Relaxed crystal structures

TiMnCoGe (F-43m), relaxed in r2SCAN:
{"group": "F-43m", "cell": {"a": 5.768}, "sites": [["Ge", "4a", 0, 0, 0], ["Ti", "4b", 0.5, 0.5, 0.5], ["Mn", "4c", 0.25, 0.25, 0.25], ["Co", "4d", 0.75, 0.75, 0.75]]}

VMnCoGa (F-43m), relaxed in r2SCAN:
{"group": "F-43m", "cell": {"a": 5.812}, "sites": [["Ga", "4a", 0, 0, 0], ["V", "4b", 0.5, 0.5, 0.5], ["Mn", "4c", 0.25, 0.25, 0.25], ["Co", "4d", 0.75, 0.75, 0.75]]}

Ti3MnCo4Sn3Sb (P-43m), relaxed in r2SCAN:
{"group": "P-43m", "cell": {"a": 5.882}, "sites": [["Mn", "1a", 0, 0, 0], ["Ti", "3c", 0, 0.5, 0.5], ["Sb", "1b", 0.5, 0.5, 0.5], ["Sn", "3d", 0.5, 0, 0], ["Co", "4e", 0.2519, 0.2519, 0.2519]]}

MnCoGe2 (P21), relaxed in r2SCAN:
{"group": "P2_1", "cell": {"a": 4.697, "b": 4.663, "c": 4.754, "beta": 88.93}, "sites": [["Mn", "2a", 0.1329, 0.136, 0.8919], ["Co", "2a", 0.6267, 0.3595, 0.62], ["Ge", "2a", 0.8344, 0.8388, 0.5917], ["Ge", "2a", 0.3461, 0.6602, 0.9035]]}

CoGe (P213), relaxed in r2SCAN:
{"group": "P2_13", "cell": {"a": 4.587}, "sites": [["Co", "4a", 0.1362, 0.1362, 0.1362], ["Ge", "4a", 0.8397, 0.8397, 0.8397]]}

ScMnCo2Si2 (P21/m), relaxed in r2SCAN:
{"group": "P2_1/m", "cell": {"a": 6.116, "b": 3.816, "c": 6.808, "beta": 88.98}, "sites": [["Sc", "2e", 0.0055, 0.25, 0.6945], ["Mn", "2e", 0.5089, 0.25, 0.8181], ["Co", "2e", 0.1567, 0.25, 0.0602], ["Co", "2e", 0.6544, 0.25, 0.4413], ["Si", "2e", 0.7716, 0.25, 0.1139], ["Si", "2e", 0.3, 0.25, 0.3773]]}

MgCrCo2P2 (P21/m), relaxed in r2SCAN:
{"group": "P2_1/m", "cell": {"a": 6.038, "b": 3.616, "c": 6.686, "beta": 90.15}, "sites": [["Mg", "2e", 0.018, 0.25, 0.6781], ["Cr", "2e", 0.5199, 0.25, 0.8332], ["Co", "2e", 0.1485, 0.25, 0.0629], ["Co", "2e", 0.6524, 0.25, 0.4355], ["P", "2e", 0.7713, 0.25, 0.1206], ["P", "2e", 0.2941, 0.25, 0.3732]]}

V2Mn5Co2Ga3 (I4mm), relaxed in r2SCAN:
{"group": "I4mm", "cell": {"a": 4.234, "c": 17.456}, "sites": [["Co", "4b", 0, 0.5, 0], ["Mn", "4b", 0, 0.5, 0.1635], ["Mn", "4b", 0, 0.5, 0.3356], ["Mn", "2a", 0, 0, 0.0783], ["Ga", "2a", 0, 0, 0.2511], ["V", "2a", 0, 0, 0.4191], ["Ga", "2a", 0, 0, 0.5741], ["V", "2a", 0, 0, 0.747], ["Ga", "2a", 0, 0, 0.9233]]}

Sc3MnCo4Ru4Al4 (P-43m), relaxed in r2SCAN:
{"group": "P-43m", "cell": {"a": 6.033}, "sites": [["Mn", "1a", 0, 0, 0], ["Sc", "3c", 0, 0.5, 0.5], ["Al", "1b", 0.5, 0.5, 0.5], ["Al", "3d", 0.5, 0, 0], ["Co", "4e", 0.2441, 0.2441, 0.2441], ["Ru", "4e", 0.7589, 0.7589, 0.7589]]}

V2Mn5Co2Al3 (I-4m2), relaxed in r2SCAN:
{"group": "I-4m2", "cell": {"a": 4.176, "c": 17.473}, "sites": [["Mn", "2a", 0, 0, 0], ["Al", "2b", 0, 0, 0.5], ["Al", "4e", 0, 0, 0.1636], ["V", "4e", 0, 0, 0.3337], ["Co", "4f", 0, 0.5, 0.0821], ["Mn", "4f", 0, 0.5, 0.5835], ["Mn", "2c", 0, 0.5, 0.25], ["Mn", "2d", 0, 0.5, 0.75]]}

V2Mn5Co2Ga3 (I-4m2), relaxed in r2SCAN:
{"group": "I-4m2", "cell": {"a": 4.207, "c": 17.474}, "sites": [["Mn", "2a", 0, 0, 0], ["Ga", "2b", 0, 0, 0.5], ["Ga", "4e", 0, 0, 0.1642], ["V", "4e", 0, 0, 0.3337], ["Co", "4f", 0, 0.5, 0.0817], ["Mn", "4f", 0, 0.5, 0.5831], ["Mn", "2c", 0, 0.5, 0.25], ["Mn", "2d", 0, 0.5, 0.75]]}

V2Mn5Co2Al3 (Immm), relaxed in r2SCAN:
{"group": "Immm", "cell": {"a": 12.323, "b": 4.064, "c": 6.104}, "sites": [["Mn", "2a", 0, 0, 0], ["Al", "2c", 0.5, 0.5, 0], ["V", "4e", 0.331, 0, 0], ["Al", "4f", 0.1564, 0.5, 0], ["Co", "4j", 0.5, 0, 0.2452], ["Mn", "8m", 0.1702, 0, 0.2564]]}

V2Mn5Co2Ga3 (Immm), relaxed in r2SCAN:
{"group": "Immm", "cell": {"a": 12.223, "b": 4.044, "c": 6.246}, "sites": [["Mn", "2a", 0, 0, 0], ["Ga", "2c", 0.5, 0.5, 0], ["V", "4e", 0.3325, 0, 0], ["Ga", "4f", 0.1586, 0.5, 0], ["Co", "4j", 0.5, 0, 0.2485], ["Mn", "8m", 0.1696, 0, 0.2541]]}

V2Mn5Co2Al3 (I4mm), relaxed in r2SCAN:
{"group": "I4mm", "cell": {"a": 4.23, "c": 17.438}, "sites": [["Co", "4b", 0, 0.5, 0], ["Mn", "4b", 0, 0.5, 0.1643], ["Mn", "4b", 0, 0.5, 0.3353], ["Mn", "2a", 0, 0, 0.0795], ["Al", "2a", 0, 0, 0.2511], ["V", "2a", 0, 0, 0.4177], ["Al", "2a", 0, 0, 0.5735], ["V", "2a", 0, 0, 0.7472], ["Al", "2a", 0, 0, 0.9245]]}

V2Mn5Co2Al3 (P-3m1), relaxed in r2SCAN:
{"group": "P-3m1", "cell": {"a": 4.161, "c": 10.291}, "sites": [["Mn", "1a", 0, 0, 0], ["Co", "2d", "1/3", "2/3", 0.0847], ["Al", "2d", "1/3", "2/3", 0.8478], ["Mn", "2c", 0, 0, 0.2494], ["V", "2d", "1/3", "2/3", 0.3321], ["Mn", "2d", "1/3", "2/3", 0.5904], ["Al", "1b", 0, 0, 0.5]]}
